Relaxed structures: Fm-3m ZrB12(100) on Fd-3m YNi2(100)

1 cell of ZrB12(100) on 1 of YNi2(100), with [01-1] along [011]; the film is strained by −3.9% and −3.9% in the plane and +2.5% along its normal. The learned potential PET-MAD placed the film on the substrate, for up to three pairs of terminations. DFT then relaxed up to 6 Å on each side of the interface, with the rest of the substrate held and the rest of the film rigid, and the same atoms of each slab alone.

The interface (36 B, 14 Ni, 7 Y and 3 Zr atoms), relaxed in r2SCAN+rVV10:
60
Lattice="5.0211 0 0 0 5.0211 0 0 0 35.84" pbc="T T F"
Y 0.005 2.504 6.636
Ni 2.514 1.234 7.678
Ni 2.513 3.778 7.674
Y 0.001 5.015 8.527
Ni 1.228 2.508 9.312
Ni 3.79 2.509 9.313
Y 2.512 0 10.263
Ni 0.001 1.257 11.121
Ni 0.001 3.762 11.119
Y 2.511 2.511 12.002
Ni 1.255 0 12.89
Ni 3.766 0 12.89
Y 0.001 2.508 13.741
Ni 2.51 1.236 14.677
Ni 2.511 3.772 14.672
Y 0 0.006 15.595
Ni 1.242 2.535 16.371
Ni 3.781 2.534 16.37
Y 2.51 0.138 17.625
Ni 0 3.779 18.219
B 1.627 2.53 18.338
B 3.396 2.528 18.336
Ni 0 1.277 18.445
B 1.637 3.739 19.578
B 3.379 3.736 19.577
B 0.873 0.236 20.093
B 4.144 0.235 20.092
B 0.906 2.132 20.104
B 4.111 2.132 20.102
B 1.669 1.195 21.49
B 3.345 1.196 21.488
B 5.019 2.876 21.539
B 5.018 4.568 21.554
Zr 2.506 3.722 21.792
B 0.871 0.346 22.833
B 4.146 0.351 22.832
B 0.868 2.066 22.829
B 4.142 2.072 22.825
B 1.646 2.856 24.087
B 3.367 2.865 24.084
B 1.646 4.577 24.09
B 3.369 4.588 24.091
B 2.522 0.393 25.376
B 2.516 2.047 25.386
B 0.815 3.701 25.378
B 4.183 3.711 25.385
Zr 5.01 1.219 25.68
B 1.643 4.585 26.632
B 1.639 2.862 26.675
B 3.36 2.87 26.689
B 3.366 4.591 26.671
B 0.845 0.362 27.839
B 4.132 0.348 27.948
B 0.861 2.095 27.953
B 4.101 2.127 28.005
Zr 2.498 3.733 28.848
B 3.208 1.146 29.134
B 0.058 3.025 29.127
B 1.49 1.058 29.28
B 0.141 4.74 29.278

The strained slab of Fm-3m ZrB12(100) alone (36 B and 3 Zr atoms), relaxed in r2SCAN+rVV10:
39
Lattice="5.0211 0 0 0 5.0211 0 0 0 24" pbc="T T F"
B 1.922 3.109 6.921
B 3.094 4.281 6.922
B 3.479 2.724 6.96
B 1.536 4.666 6.955
B 0.639 0.542 7.906
B 4.376 1.827 7.91
B 4.009 0.173 8.017
B 1.009 2.194 8.017
B 1.675 1.177 9.306
B 3.338 1.181 9.306
B 0.001 2.866 9.306
B 0.003 4.529 9.307
Zr 2.51 3.694 9.498
B 0.889 0.292 10.584
B 4.188 0.354 10.646
B 0.829 2.015 10.645
B 4.126 2.079 10.573
B 1.648 2.829 11.844
B 3.369 2.838 11.841
B 1.648 4.551 11.846
B 3.371 4.561 11.848
B 2.524 0.367 13.133
B 2.518 2.02 13.143
B 0.817 3.674 13.135
B 4.185 3.684 13.142
Zr 5.012 1.192 13.437
B 1.641 2.836 14.432
B 3.361 2.844 14.445
B 1.645 4.559 14.388
B 3.369 4.565 14.427
B 0.847 0.335 15.595
B 4.134 0.322 15.705
B 0.863 2.069 15.71
B 4.103 2.1 15.761
Zr 2.5 3.706 16.605
B 3.21 1.119 16.891
B 0.06 2.998 16.884
B 1.492 1.032 17.036
B 0.143 4.713 17.035

The interface (36 B, 14 Ni, 7 Y and 3 Zr atoms), relaxed in r2SCAN+rVV10:
60
Lattice="5.0211 0 0 0 5.0211 0 0 0 35.84" pbc="T T F"
Ni 2.512 1.238 6.687
Ni 2.514 3.786 6.684
Y 0.001 0 6.999
Ni 1.231 2.511 8.262
Ni 3.794 2.511 8.26
Y 2.513 5.019 9.053
Ni 0.001 1.236 9.957
Ni 0.002 3.783 9.958
Y 2.511 2.508 10.833
Ni 1.255 0 11.726
Ni 3.766 0 11.726
Y 0 2.506 12.613
Ni 2.511 1.269 13.478
Ni 2.511 3.743 13.454
Y 0 5.008 14.411
Ni 1.228 2.497 15.274
Ni 3.795 2.497 15.274
Y 2.51 4.949 15.992
Ni 0.001 1.164 17.048
Ni 0.003 3.762 17.352
Y 2.513 2.38 17.904
B 1.508 5.003 18.311
B 3.518 5.004 18.309
B 0.854 3.782 19.339
B 4.172 3.784 19.339
B 1.633 0.652 19.972
B 3.394 0.651 19.971
B 1.627 2.498 20.244
B 3.399 2.499 20.245
B 0.836 1.402 21.423
B 4.188 1.401 21.424
B 2.514 4.933 21.423
B 2.513 3.254 21.553
Zr 0.001 3.998 21.671
B 3.375 0.648 22.78
B 1.655 0.655 22.782
B 1.631 2.365 22.751
B 3.386 2.356 22.759
B 0.861 3.149 24.001
B 4.161 3.14 24.004
B 0.863 4.871 24.008
B 4.162 4.861 24.006
B 0.017 0.677 25.293
B 0.01 2.33 25.303
B 1.678 3.995 25.302
B 3.331 3.985 25.295
Zr 2.505 1.503 25.597
B 4.159 4.869 26.548
B 4.154 3.146 26.592
B 0.854 3.154 26.605
B 0.861 4.875 26.587
B 3.36 0.645 27.755
B 1.627 0.632 27.865
B 1.595 2.41 27.921
B 3.377 2.379 27.87
Zr 5.014 4.016 28.765
B 2.573 3.308 29.044
B 0.702 1.43 29.051
B 2.657 0.002 29.195
B 4.006 1.342 29.196

The interface (36 B, 14 Ni, 7 Y and 3 Zr atoms), relaxed in r2SCAN+rVV10:
60
Lattice="5.0211 0 0 0 5.0211 0 0 0 38.4" pbc="T T F"
Y 0.005 2.504 7.605
Ni 2.514 1.234 8.648
Ni 2.513 3.778 8.644
Y 0.001 5.015 9.496
Ni 1.228 2.508 10.281
Ni 3.79 2.509 10.283
Y 2.512 0 11.233
Ni 0.001 1.257 12.091
Ni 0.001 3.762 12.089
Y 2.511 2.511 12.972
Ni 1.255 0 13.86
Ni 3.766 0 13.86
Y 0 2.515 14.762
Ni 2.508 1.259 15.62
Ni 2.508 3.794 15.639
Y 5.017 0.01 16.52
Ni 1.257 2.526 17.343
Ni 3.758 2.526 17.342
Y 2.507 0.213 18.426
Ni 0.001 3.651 19.084
Ni 0.001 1.262 19.277
B 5.011 4.744 20.689
B 1.593 1.035 20.821
B 3.43 1.031 20.822
B 0.001 2.651 20.787
Zr 2.513 3.522 21.212
B 0.892 1.972 22.131
B 4.143 1.958 22.142
B 0.868 0.207 22.156
B 4.142 0.194 22.151
B 1.648 2.721 23.408
B 3.378 2.714 23.405
B 1.642 4.448 23.397
B 3.373 4.441 23.401
Zr 5.021 1.074 24.591
B 2.507 0.248 24.683
B 2.513 1.898 24.689
B 0.825 3.587 24.688
B 4.194 3.582 24.689
B 1.653 2.725 25.984
B 3.373 2.722 25.982
B 1.644 4.449 25.976
B 3.369 4.445 25.979
B 0.877 0.197 27.221
B 4.179 0.233 27.19
B 0.843 1.916 27.194
B 4.145 1.951 27.223
Zr 2.512 3.585 28.282
B 1.678 1.054 28.499
B 3.344 1.091 28.5
B 5.001 2.754 28.499
B 0.018 4.419 28.497
B 1.007 2.084 29.746
B 4.01 0.062 29.752
B 0.631 0.442 29.908
B 4.386 1.708 29.909
B 3.482 2.603 30.849
B 1.927 3.006 30.794
B 3.09 4.163 30.796
B 1.531 4.564 30.848

The strained slab of Fm-3m ZrB12(100) alone (36 B and 3 Zr atoms), relaxed in r2SCAN+rVV10:
39
Lattice="5.0211 0 0 0 5.0211 0 0 0 24" pbc="T T F"
B 1.459 1.257 6.983
B 0.144 2.557 6.979
B 3.14 1.152 7.172
B 0.038 4.236 7.181
Zr 2.454 3.56 7.416
B 4.063 0.148 8.22
B 0.836 0.194 8.285
B 4.11 1.94 8.29
B 0.794 1.9 8.444
B 1.617 2.724 9.625
B 3.355 2.726 9.579
B 1.617 4.463 9.578
B 3.359 4.467 9.573
B 2.497 0.26 10.864
Zr 5.005 1.093 10.921
B 2.516 1.91 10.883
B 0.801 3.621 10.881
B 4.172 3.603 10.865
B 1.638 2.744 12.17
B 3.358 2.741 12.168
B 1.63 4.468 12.162
B 3.354 4.464 12.165
B 0.863 0.216 13.407
B 4.164 0.252 13.376
B 0.828 1.935 13.38
B 4.13 1.97 13.409
Zr 2.497 3.604 14.468
B 1.663 1.073 14.685
B 3.329 1.11 14.685
B 4.986 2.773 14.685
B 0.003 4.438 14.683
B 3.996 0.082 15.938
B 0.993 2.103 15.932
B 0.617 0.461 16.094
B 4.372 1.727 16.094
B 3.467 2.623 17.035
B 1.912 3.025 16.98
B 3.075 4.183 16.981
B 1.516 4.583 17.034
